Relaxed structures from a DFT study of a Si dangling bond (backed by three O) near the interface of SiO2 on Si0.5Ge0.5(001) strained to Si

They can include metastable forms and reference structures, such as a clean host or a free molecule. Learned potentials proposed many of the starting structures, and made any amorphous part.

A reaction's end (ClGe44H5O69Si89), relaxed in HSE06:
208
Lattice="10.8886 0 0 0 10.8886 0 0.5626 0.159 30.5215" pbc="T T T"
O 2.875 8.158 0.149
O 8.382 2.676 0.267
Si 4.412 4.167 0.645
Si 1.702 7.088 0.603
Si 3.946 9.317 0.639
Si 1.341 1.229 0.716
Si 9.165 9.113 0.75
Si 7.287 1.549 0.766
Si 7.526 7.353 0.777
Si 9.456 3.783 0.851
Si 2.812 5.404 1.883
Si 8.326 5.497 2.012
Ge 0.152 8.236 1.981
Ge 5.636 8.227 1.95
Si 2.817 10.864 2.021
Ge 5.729 2.805 2.058
Si 8.286 10.824 2.115
Ge 0.118 2.625 2.178
Ge 4.217 6.769 3.318
Ge 4.224 1.389 3.365
Si 1.545 4.081 3.398
Ge 9.724 6.794 3.441
Si 7.032 4.162 3.484
Si 1.501 9.55 3.451
Si 6.892 9.555 3.487
Ge 9.626 1.264 3.564
Si 2.897 2.767 4.795
Ge 5.565 5.435 4.84
Si 2.888 8.175 4.756
Si 8.315 8.196 4.8
Si 8.331 2.766 4.861
Ge 0.184 5.393 4.857
Ge 0.15 10.81 4.939
Ge 5.542 10.899 4.873
Ge 1.558 1.384 6.231
Si 4.201 4.084 6.244
Ge 1.581 6.812 6.223
Ge 6.984 6.826 6.229
Si 4.165 9.513 6.225
Ge 6.973 1.394 6.253
Si 9.673 4.067 6.263
Si 9.617 9.485 6.281
Si 8.31 5.407 7.623
Ge 0.157 8.168 7.644
Ge 5.585 8.216 7.639
Si 2.848 10.853 7.631
Si 8.297 10.865 7.65
Ge 0.167 2.744 7.672
Ge 5.593 2.773 7.66
Si 2.879 5.42 7.65
Ge 4.188 1.358 9.019
Ge 9.657 6.766 9.035
Si 1.519 9.527 9.048
Ge 9.641 1.35 9.071
Si 1.556 4.082 9.06
Si 6.994 4.096 9.062
Ge 4.212 6.811 9.066
Si 6.957 9.55 9.058
Si 2.895 2.746 10.448
Si 8.307 8.17 10.395
Si 8.31 2.756 10.475
Ge 5.612 5.419 10.473
Ge 11.041 5.384 10.458
Si 2.859 8.211 10.455
Ge 11.032 10.841 10.478
Ge 5.559 10.893 10.452
Si 9.602 9.479 11.817
Ge 1.57 1.356 11.854
Ge 6.92 1.404 11.881
Si 4.228 4.072 11.866
Si 9.668 4.067 11.884
Ge 1.547 6.781 11.852
Ge 7.014 6.817 11.871
Si 4.172 9.574 11.858
Ge 10.961 8.119 13.215
Ge 5.588 8.246 13.198
Si 8.226 10.799 13.172
Ge 11.075 2.727 13.26
Si 2.919 5.411 13.255
Si 8.347 5.415 13.286
Si 2.871 10.887 13.324
Ge 5.563 2.796 13.375
Ge 9.613 1.244 14.497
Si 1.598 4.073 14.648
Ge 4.273 6.849 14.626
Si 1.466 9.445 14.559
Si 7.025 4.149 14.739
Si 6.919 9.537 14.669
Ge 4.174 1.395 14.825
Ge 9.642 6.778 14.763
Si 10.937 10.717 15.861
Si 8.38 2.656 15.951
Si 2.808 8.166 15.969
Ge 11.135 5.38 16.082
Ge 5.823 5.709 16.121
Si 8.257 8.229 16.083
Si 3.017 2.991 16.219
Ge 5.625 10.886 16.173
O 1.075 0.875 16.587
Si 10.081 3.603 17.233
Si 7.325 1.168 17.41
Si 4.234 4.596 17.354
Si 1.833 6.574 17.39
Si 3.987 9.601 17.355
Si 9.436 9.745 17.36
Si 0.802 1.996 17.723
O 2.292 2.65 17.704
Ge 6.946 7.173 17.787
O 3.072 5.63 17.9
O 8.419 10.929 17.898
H 3.073 10.553 18.042
O 5.027 3.972 18.63
H 9.632 4.012 18.575
O 6.825 2.02 18.707
O 1.108 7.198 18.706
O 9.999 8.947 18.678
Si 5.336 8.551 18.892
O 11.226 1.208 19.055
Si 6.328 3.4 19.387
O 7.547 4.476 19.448
Si 10.645 7.668 19.443
O 9.603 6.415 19.484
Si 8.025 6.024 19.676
O 5.942 9.833 19.739
O 4.733 7.531 20.032
Si 10.938 1.23 20.639
O 5.844 3.082 20.877
O 11.064 8.15 20.926
O 9.35 1.162 21.001
O 0.674 2.602 21.179
Si 5.659 10.384 21.24
O 4.668 0.763 21.307
O 7.769 6.328 21.265
O 0.726 10.778 21.265
O 3.262 2.934 21.532
Si 4.563 7.656 21.64
Si 4.724 2.319 21.746
O 7.064 10.862 21.848
O 1.618 4.953 21.89
Si 10.961 9.437 21.898
O 3.042 7.263 22.007
Si 8.614 0.241 22.124
Si 1.79 3.336 22.072
O 4.956 9.173 22.063
O 9.384 9.71 22.158
O 5.518 6.638 22.438
Si 7.013 6.096 22.684
Si 2.339 6.058 22.82
O 6.995 4.537 23.133
O 5.225 2.513 23.273
O 0.81 9.139 23.297
O 8.748 0.964 23.552
O 1.51 2.834 23.576
O 3.478 5.24 23.623
O 1.332 6.657 23.921
O 7.643 6.946 23.91
Si 6.215 3.49 24.102
H 1.965 3.228 24.322
Si 0.636 8.013 24.437
O 9.98 7.706 24.664
Si 8.114 1.217 25.006
O 7.221 2.561 24.952
O 5.348 4.353 25.162
Si 3.933 5.114 25.155
Si 8.568 7.212 25.207
O 7.224 10.811 25.441
O 2.765 4.212 25.829
O 4.065 6.573 25.821
O 1.259 8.498 25.835
Cl 2.93 10.924 25.868
O 9.347 1.469 26.018
O 8.744 5.825 26.038
O 7.999 8.383 26.181
O 5.487 8.81 26.205
Si 6.912 9.562 26.43
O 0.773 2.722 26.69
Si 4.565 7.669 26.898
Si 2.091 9.381 26.885
Si 2.054 3.591 27.138
Si 10.173 2.254 27.152
O 9.367 3.623 27.51
Si 8.986 5.203 27.512
O 3.263 8.437 27.496
O 3.138 2.668 27.89
O 5.323 4.174 27.936
O 6.916 10.186 27.931
O 5.397 6.852 28.03
O 1.118 9.967 28.024
O 1.642 4.816 28.094
O 10.197 6.044 28.216
O 5.398 1.477 28.28
O 7.616 5.394 28.341
O 10.369 1.184 28.361
Si 4.598 2.852 28.545
Si 6.033 5.476 28.608
Si 6.172 0.249 29.009
Si 0.598 5.552 29.073
Si 11.053 10.774 29.06
O 9.962 9.751 29.694
O 1.417 6.738 29.803
O 5.118 10.231 29.841
H 7.792 7.271 29.871
O 7.264 0.927 29.981
O 4.459 3.161 30.128
O 10.931 4.485 30.139
O 5.769 5.414 30.212
O 1.009 0.345 30.349
H 2.518 2.297 30.277
